Relaxed structures from a DFT study of the Ga vacancy at the As core of the 30° Shockley partial in GaAs (F-43m)

They can include metastable forms and reference structures, such as a clean host or a free molecule. Learned potentials proposed many of the starting structures, and made any amorphous part.

The defect in the dipole's cell (As288Ga287, charge +3), relaxed in r2SCAN:
575
Lattice="21.4436 -19.6645 0.9696 20.3312 19.6645 -0.8532 0 0 16.0337" pbc="T T T"
As 12.488 9.393 -0.358
Ga 28.724 10.232 -0.282
As 17.191 6.131 -0.183
As 24.152 6.125 -0.151
Ga 19.514 6.941 -0.152
Ga 26.458 6.94 -0.202
As 19.488 9.397 -0.166
As 26.427 9.395 -0.207
Ga 14.823 10.206 -0.233
Ga 21.805 10.21 -0.159
As 14.85 12.67 -0.206
As 21.915 2.853 -0.07
Ga 17.261 3.679 -0.118
Ga 24.221 3.671 -0.094
As 21.809 12.67 -0.125
Ga 17.18 13.483 -0.136
Ga 24.119 13.488 -0.146
As 24.151 15.949 -0.075
Ga 15.126 0.409 0.026
Ga 22.028 0.4 0.046
As 17.248 15.942 -0.047
Ga 19.577 16.776 -0.022
As 12.812 -0.451 0.131
Ga 12.981 -2.913 0.246
Ga 26.865 -2.864 0.242
As 29.295 -6.946 0.405
As 31.641 -3.594 0.399
Ga 10.716 -6.246 0.471
Ga 31.621 -6.077 0.499
As 10.722 -3.791 0.532
As 8.391 -6.989 0.607
Ga 6.115 -2.866 0.765
Ga 33.993 -2.816 0.862
As 6.217 -0.383 0.936
Ga 3.934 0.463 0.917
As 41.22 -0.424 1.105
Ga 38.929 0.412 1.169
As 4.209 2.892 1.211
As 34.162 -0.373 1.291
Ga 6.574 3.64 1.331
As 6.646 6.109 1.375
Ga 34.488 3.748 1.508
As 34.528 6.19 1.543
Ga 8.984 6.916 1.562
Ga 11.326 10.246 1.62
As 11.423 2.8 1.719
As 32.192 2.99 1.683
As 13.685 6.127 1.727
Ga 29.908 6.998 1.676
As 29.889 9.441 1.698
As 9.413 -0.555 1.801
Ga 13.735 3.673 1.811
As 27.622 6.136 1.794
Ga 16.014 6.944 1.807
As 15.998 9.401 1.784
As 22.957 9.39 1.842
Ga 18.323 10.213 1.835
Ga 25.266 10.202 1.806
As 25.257 12.655 1.84
As 18.427 2.858 1.91
As 25.384 2.854 1.914
Ga 20.744 3.669 1.921
Ga 27.681 3.678 1.856
As 20.676 6.123 1.861
Ga 22.99 6.935 1.853
As 18.338 12.672 1.871
Ga 20.657 13.489 1.889
As 23.22 -0.422 2.047
As 30.044 -0.415 1.962
Ga 18.547 0.408 2.047
Ga 25.523 0.4 2.013
As 20.712 15.949 1.975
Ga 23.028 16.783 1.959
As 16.232 -0.414 2.08
Ga 11.583 0.374 2.123
As 18.727 -16.789 2.213
Ga 21.037 -15.954 2.179
As 21.046 -3.685 2.188
Ga 16.395 -2.867 2.203
Ga 23.361 -2.875 2.193
As 21.106 -13.501 2.259
Ga 16.499 -12.669 2.316
Ga 23.425 -12.68 2.269
As 16.505 -10.219 2.338
As 23.452 -10.226 2.294
Ga 18.814 -9.405 2.293
Ga 25.78 -9.422 2.339
As 18.792 -6.951 2.272
As 25.772 -6.965 2.31
Ga 14.152 -6.144 2.342
Ga 21.106 -6.139 2.258
As 14.095 -3.686 2.288
As 28.054 -3.686 2.288
Ga 30.373 -2.829 2.327
Ga 28.096 -6.143 2.382
Ga 32.169 0.65 2.39
As 30.449 -10.272 2.486
Ga 11.869 -9.424 2.46
As 11.852 -6.971 2.488
As 32.791 -6.942 2.537
Ga 9.49 -2.856 2.495
Ga 7.224 -6.193 2.631
As 7.236 -3.751 2.708
Ga 35.13 -6.156 2.756
As 35.188 -3.696 2.846
Ga 37.541 -2.894 2.933
As 2.878 -0.415 2.953
Ga 0.575 0.419 3.025
Ga 7.561 0.414 2.981
As 37.788 -0.439 3.154
Ga 35.503 0.366 3.258
As 7.783 2.846 3.337
As 35.616 2.855 3.466
Ga 10.155 3.607 3.629
As 10.163 6.083 3.605
Ga 33.377 6.997 3.562
Ga 31.085 3.846 3.694
As 31.051 6.262 3.685
Ga 12.491 6.936 3.704
As 12.494 9.408 3.652
Ga 28.732 10.223 3.724
As 14.926 2.853 3.847
As 28.842 2.858 3.848
As 17.187 6.127 3.826
Ga 26.463 6.946 3.803
As 19.485 9.395 3.842
As 26.429 9.399 3.799
Ga 14.825 10.22 3.776
Ga 21.802 10.208 3.849
As 14.845 12.684 3.805
As 21.916 2.852 3.933
Ga 17.251 3.673 3.896
Ga 24.221 3.668 3.912
As 24.157 6.123 3.855
Ga 19.509 6.938 3.858
As 21.808 12.667 3.884
Ga 17.175 13.488 3.877
Ga 24.119 13.486 3.86
As 24.161 15.945 3.941
As 19.75 -0.416 4.043
Ga 22.053 0.399 4.035
Ga 28.915 0.376 3.985
As 17.234 15.947 3.973
Ga 19.56 16.777 3.991
As 26.63 -0.427 4.059
Ga 15.046 0.408 4.075
As 22.182 -16.783 4.178
Ga 17.576 -15.963 4.232
Ga 24.504 -15.946 4.197
As 17.571 -3.687 4.203
As 24.535 -3.696 4.22
Ga 19.876 -2.869 4.177
As 12.73 -0.433 4.172
As 17.641 -13.505 4.305
As 24.584 -13.495 4.275
Ga 19.951 -12.682 4.269
Ga 26.922 -12.698 4.339
As 19.969 -10.225 4.295
Ga 15.348 -9.409 4.348
Ga 22.286 -9.411 4.294
As 15.325 -6.958 4.33
As 22.27 -6.956 4.271
Ga 24.593 -6.151 4.298
Ga 17.631 -6.141 4.273
Ga 12.925 -2.876 4.296
Ga 26.854 -2.873 4.257
As 13.046 -10.229 4.433
As 26.955 -10.235 4.355
As 29.3 -6.941 4.411
As 31.658 -3.59 4.404
Ga 29.287 -9.414 4.463
Ga 10.664 -6.135 4.491
Ga 31.628 -6.074 4.504
As 10.627 -3.664 4.504
As 8.38 -6.993 4.611
Ga 6.139 -2.899 4.754
Ga 34.035 -2.853 4.855
As 6.332 -0.437 4.92
Ga 32.25 0.645 4.876
Ga 4.043 0.435 4.974
As 41.171 -0.422 5.124
Ga 38.875 0.414 5.204
As 4.234 2.887 5.219
As 34.378 -0.438 5.285
Ga 6.58 3.703 5.306
As 6.641 6.154 5.391
Ga 34.508 3.754 5.483
As 34.535 6.195 5.547
As 32.227 2.972 5.646
Ga 8.983 6.94 5.567
Ga 11.327 10.256 5.629
As 11.38 2.789 5.713
As 13.676 6.116 5.735
Ga 29.902 7.002 5.716
As 29.888 9.44 5.717
Ga 13.719 3.654 5.813
Ga 27.672 3.68 5.834
As 27.616 6.136 5.802
Ga 16.007 6.937 5.814
As 15.994 9.396 5.79
As 22.956 9.387 5.849
Ga 18.32 10.207 5.842
Ga 25.265 10.195 5.814
As 18.441 2.858 5.913
As 25.376 2.852 5.922
Ga 20.752 3.671 5.927
As 20.68 6.124 5.867
Ga 22.992 6.933 5.858
As 25.252 12.647 5.85
As 18.337 12.666 5.877
Ga 20.654 13.485 5.895
As 16.309 -0.422 6.038
As 30.241 -0.358 5.956
Ga 18.599 0.408 6.031
Ga 25.485 0.397 6.047
As 20.706 15.944 5.978
Ga 23.016 16.782 5.959
As 23.193 -0.426 6.066
As 18.715 -16.787 6.226
Ga 21.028 -15.953 6.191
As 21.041 -3.687 6.196
Ga 16.413 -2.874 6.199
Ga 23.356 -2.878 6.203
Ga 11.614 0.381 6.237
As 21.103 -13.499 6.267
Ga 16.505 -12.666 6.32
Ga 23.423 -12.674 6.279
As 16.506 -10.216 6.345
As 23.453 -10.22 6.303
Ga 18.816 -9.405 6.302
Ga 25.782 -9.414 6.349
As 18.791 -6.952 6.281
As 25.78 -6.954 6.318
Ga 14.162 -6.165 6.339
Ga 21.104 -6.141 6.268
As 14.122 -3.713 6.267
As 28.077 -3.665 6.292
Ga 30.402 -2.792 6.325
Ga 11.875 -9.447 6.442
As 11.866 -7.007 6.431
Ga 28.108 -6.128 6.388
As 30.45 -10.254 6.496
As 32.789 -6.934 6.549
Ga 7.221 -6.213 6.639
Ga 9.519 -3.005 6.621
As 7.221 -3.774 6.729
Ga 35.127 -6.15 6.776
As 35.174 -3.689 6.882
As 2.846 -0.415 6.942
Ga 37.521 -2.878 6.954
Ga 0.563 0.426 7.012
Ga 7.329 0.436 7.012
As 37.71 -0.417 7.204
As 9.506 -0.611 7.255
Ga 35.408 0.443 7.343
As 7.748 2.855 7.318
As 35.596 2.902 7.486
Ga 10.139 3.613 7.622
As 10.153 6.087 7.608
Ga 33.373 6.988 7.571
Ga 31.086 3.724 7.683
As 31.07 6.176 7.684
Ga 12.487 6.937 7.707
As 12.493 9.408 7.658
Ga 28.721 10.219 7.733
As 14.952 2.856 7.843
As 28.814 2.88 7.847
As 17.196 6.135 7.832
Ga 26.457 6.934 7.814
As 26.424 9.387 7.808
Ga 14.826 10.214 7.783
As 14.851 12.676 7.812
Ga 29 0.434 7.921
As 21.916 2.851 7.945
Ga 17.267 3.684 7.895
Ga 24.222 3.669 7.922
As 24.151 6.122 7.865
Ga 19.516 6.942 7.864
As 19.486 9.397 7.851
Ga 21.801 10.206 7.857
As 21.8 12.663 7.893
Ga 17.18 13.486 7.882
Ga 24.108 13.477 7.864
As 24.129 15.932 7.945
As 26.698 -0.415 8.037
Ga 15.219 0.418 8.039
As 17.245 15.945 7.972
Ga 19.571 16.778 7.998
As 12.974 -0.461 8.11
As 19.741 -0.417 8.064
Ga 22.04 0.397 8.057
As 22.182 -16.78 8.182
Ga 17.574 -15.957 8.247
Ga 24.508 -15.944 8.193
As 17.571 -3.69 8.212
As 24.544 -3.69 8.227
Ga 19.877 -2.87 8.188
As 17.64 -13.5 8.315
As 24.584 -13.493 8.281
Ga 19.951 -12.681 8.28
As 19.971 -10.224 8.304
Ga 22.289 -9.409 8.305
As 15.321 -6.966 8.34
As 22.275 -6.953 8.28
Ga 17.628 -6.144 8.284
Ga 24.599 -6.148 8.308
Ga 12.989 -2.92 8.282
Ga 26.864 -2.865 8.258
Ga 26.916 -12.685 8.355
As 13.032 -10.228 8.444
As 26.952 -10.226 8.371
Ga 15.342 -9.418 8.359
As 29.295 -6.938 8.424
As 31.642 -3.589 8.416
Ga 29.284 -9.409 8.474
Ga 10.726 -6.311 8.476
Ga 31.623 -6.072 8.516
As 10.76 -3.901 8.479
As 8.39 -7.01 8.615
Ga 6.09 -2.903 8.745
Ga 33.995 -2.813 8.878
As 6.134 -0.434 8.947
Ga 3.896 0.448 9.002
As 41.213 -0.423 9.131
Ga 38.924 0.413 9.189
As 4.211 2.888 9.229
As 34.164 -0.37 9.304
Ga 6.57 3.69 9.302
As 6.635 6.142 9.403
Ga 34.488 3.748 9.526
As 34.527 6.19 9.562
Ga 8.978 6.933 9.575
Ga 11.326 10.252 9.637
As 11.435 2.824 9.681
As 32.191 2.99 9.7
As 13.692 6.136 9.735
Ga 29.908 6.99 9.694
As 29.891 9.431 9.713
As 9.589 -0.617 9.787
Ga 13.755 3.684 9.804
As 27.621 6.132 9.811
Ga 16.02 6.95 9.82
As 16 9.405 9.8
Ga 25.268 10.199 9.82
As 25.26 12.653 9.85
As 18.439 2.86 9.923
As 25.383 2.852 9.932
Ga 20.752 3.673 9.937
Ga 27.681 3.675 9.874
As 20.68 6.126 9.877
Ga 22.993 6.936 9.87
As 22.959 9.391 9.857
Ga 18.324 10.214 9.852
As 18.336 12.672 9.889
Ga 20.654 13.488 9.906
As 30.042 -0.415 9.98
Ga 11.773 0.416 10.017
Ga 25.522 0.398 10.032
As 20.705 15.946 9.995
Ga 23.017 16.778 9.975
As 16.32 -0.423 10.076
As 23.219 -0.422 10.067
Ga 18.609 0.411 10.066
As 18.724 -16.787 10.232
Ga 21.033 -15.952 10.198
As 21.048 -3.685 10.204
Ga 16.429 -2.877 10.217
Ga 23.363 -2.875 10.21
As 21.105 -13.499 10.278
Ga 16.499 -12.671 10.333
Ga 23.425 -12.68 10.289
As 23.451 -10.226 10.315
Ga 18.815 -9.407 10.31
As 18.794 -6.953 10.289
As 25.771 -6.965 10.333
Ga 21.107 -6.14 10.276
As 14.135 -3.718 10.291
As 28.052 -3.685 10.306
Ga 30.372 -2.829 10.345
As 16.505 -10.22 10.354
Ga 25.779 -9.424 10.368
Ga 14.172 -6.172 10.356
Ga 28.095 -6.142 10.403
Ga 9.541 -3.009 10.384
Ga 32.169 0.65 10.406
As 30.448 -10.259 10.506
Ga 11.88 -9.459 10.481
As 11.877 -7.016 10.488
As 32.791 -6.937 10.555
Ga 7.23 -6.206 10.633
As 7.247 -3.757 10.693
Ga 35.13 -6.154 10.774
Ga 7.505 0.401 10.829
As 35.186 -3.694 10.864
Ga 37.537 -2.893 10.953
As 2.833 -0.423 11.009
Ga 0.545 0.423 11.065
As 37.782 -0.438 11.173
Ga 35.498 0.367 11.277
As 7.796 2.816 11.29
As 35.614 2.855 11.485
Ga 10.159 3.601 11.587
As 10.162 6.076 11.611
Ga 33.378 6.992 11.586
Ga 31.084 3.845 11.713
As 31.051 6.26 11.704
Ga 12.492 6.932 11.711
As 12.492 9.404 11.668
Ga 28.736 10.215 11.739
As 17.193 6.132 11.841
Ga 26.465 6.945 11.821
As 26.431 9.399 11.815
Ga 14.824 10.218 11.792
As 14.843 12.682 11.823
As 14.939 2.86 11.852
As 28.842 2.858 11.866
Ga 17.267 3.681 11.908
Ga 24.222 3.669 11.93
As 24.159 6.125 11.873
Ga 19.516 6.943 11.874
As 19.49 9.399 11.859
Ga 21.807 10.212 11.865
As 21.816 12.672 11.899
Ga 17.173 13.486 11.895
Ga 24.128 13.491 11.867
As 24.178 15.953 11.947
Ga 15.157 0.421 12.045
Ga 28.914 0.376 12.004
As 21.918 2.853 11.952
As 17.23 15.945 11.992
Ga 19.556 16.774 12.011
As 12.844 -0.464 12.066
As 19.762 -0.415 12.081
As 26.628 -0.427 12.079
Ga 22.061 0.401 12.063
As 22.178 -16.781 12.198
Ga 24.505 -15.948 12.206
As 17.585 -3.69 12.225
As 24.534 -3.695 12.24
Ga 19.888 -2.868 12.199
Ga 17.573 -15.961 12.251
As 17.639 -13.504 12.324
As 24.583 -13.498 12.297
Ga 19.948 -12.68 12.287
As 19.967 -10.224 12.314
Ga 22.284 -9.409 12.313
As 22.269 -6.955 12.291
Ga 17.639 -6.145 12.295
Ga 24.592 -6.15 12.319
Ga 12.998 -2.916 12.298
Ga 26.853 -2.872 12.276
Ga 26.924 -12.714 12.38
As 26.956 -10.247 12.387
Ga 15.352 -9.417 12.369
As 15.333 -6.967 12.353
As 29.298 -6.944 12.432
As 10.68 -3.688 12.44
As 31.656 -3.592 12.422
As 13.049 -10.235 12.464
Ga 29.285 -9.418 12.487
Ga 10.69 -6.196 12.48
Ga 31.627 -6.077 12.523
As 8.387 -6.994 12.62
Ga 6.155 -2.87 12.721
Ga 34.033 -2.855 12.874
As 6.415 -0.412 12.94
Ga 32.249 0.644 12.893
Ga 4.075 0.425 12.982
As 41.146 -0.424 13.153
Ga 38.857 0.416 13.228
As 4.235 2.871 13.23
As 34.375 -0.44 13.303
Ga 6.597 3.601 13.302
As 6.658 6.077 13.42
Ga 34.507 3.753 13.504
As 34.535 6.193 13.571
Ga 8.985 6.908 13.588
Ga 11.324 10.244 13.647
As 11.369 2.814 13.717
As 32.226 2.97 13.664
As 13.675 6.12 13.749
Ga 29.904 7.004 13.734
As 29.89 9.444 13.738
Ga 13.754 3.666 13.83
As 27.618 6.139 13.821
Ga 16.014 6.936 13.83
As 15.994 9.394 13.807
Ga 25.272 10.198 13.831
As 18.439 2.86 13.932
As 25.377 2.854 13.941
Ga 20.753 3.673 13.945
Ga 27.673 3.682 13.852
As 20.682 6.127 13.885
Ga 22.995 6.937 13.876
As 22.961 9.393 13.866
Ga 18.322 10.206 13.86
As 18.34 12.665 13.893
As 25.253 12.657 13.864
Ga 20.659 13.485 13.91
As 30.24 -0.359 13.974
As 20.716 15.943 13.992
Ga 23.029 16.779 13.969
As 16.287 -0.417 14.076
As 23.194 -0.424 14.094
Ga 18.589 0.411 14.063
Ga 25.486 0.399 14.07
Ga 12.024 0.521 14.084
As 18.712 -16.787 14.244
Ga 21.026 -15.951 14.208
As 21.042 -3.686 14.221
Ga 16.43 -2.87 14.218
Ga 23.356 -2.876 14.224
As 21.1 -13.497 14.286
Ga 16.504 -12.666 14.341
Ga 23.419 -12.673 14.295
As 23.452 -10.22 14.321
Ga 18.815 -9.405 14.323
As 18.792 -6.951 14.305
As 25.779 -6.956 14.338
Ga 21.105 -6.14 14.288
As 14.139 -3.718 14.294
As 28.076 -3.667 14.31
Ga 30.401 -2.793 14.343
As 16.506 -10.216 14.369
Ga 25.782 -9.416 14.371
Ga 14.169 -6.175 14.359
Ga 28.107 -6.129 14.408
As 30.449 -10.278 14.515
Ga 11.874 -9.438 14.469
As 11.862 -6.987 14.466
As 32.786 -6.943 14.567
Ga 9.541 -3.372 14.552
Ga 7.229 -6.227 14.654
As 7.194 -3.743 14.732
Ga 35.124 -6.156 14.794
As 35.171 -3.694 14.899
As 2.853 -0.42 14.934
Ga 37.518 -2.882 14.972
Ga 0.566 0.428 15.018
As 7.779 0.197 15.137
As 37.701 -0.42 15.227
Ga 35.402 0.441 15.364
As 7.772 2.74 15.361
As 35.596 2.899 15.504
As 10.148 6.043 15.626
Ga 33.371 6.995 15.59
Ga 10.164 3.553 15.706
Ga 31.087 3.725 15.7
As 31.071 6.179 15.703
Ga 12.481 6.917 15.733
Ga 29.002 0.436 15.938
As 14.937 2.855 15.873
As 28.815 2.881 15.865
As 19.723 -0.415 16.095
As 26.702 -0.414 16.055
As 22.188 -16.78 16.195
Ga 24.514 -15.942 16.205
As 17.563 -3.683 16.241
As 24.544 -3.689 16.245
Ga 19.871 -2.868 16.21
Ga 17.574 -15.957 16.265
As 17.639 -13.501 16.334
As 24.585 -13.494 16.294
Ga 19.949 -12.68 16.298
As 19.971 -10.224 16.322
Ga 22.288 -9.408 16.322
As 22.275 -6.953 16.298
Ga 17.624 -6.139 16.304
Ga 24.598 -6.145 16.324
Ga 26.926 -12.713 16.367
As 26.956 -10.247 16.383
Ga 15.34 -9.412 16.38
As 15.316 -6.958 16.369
As 13.03 -10.217 16.469
Ga 29.286 -9.421 16.49
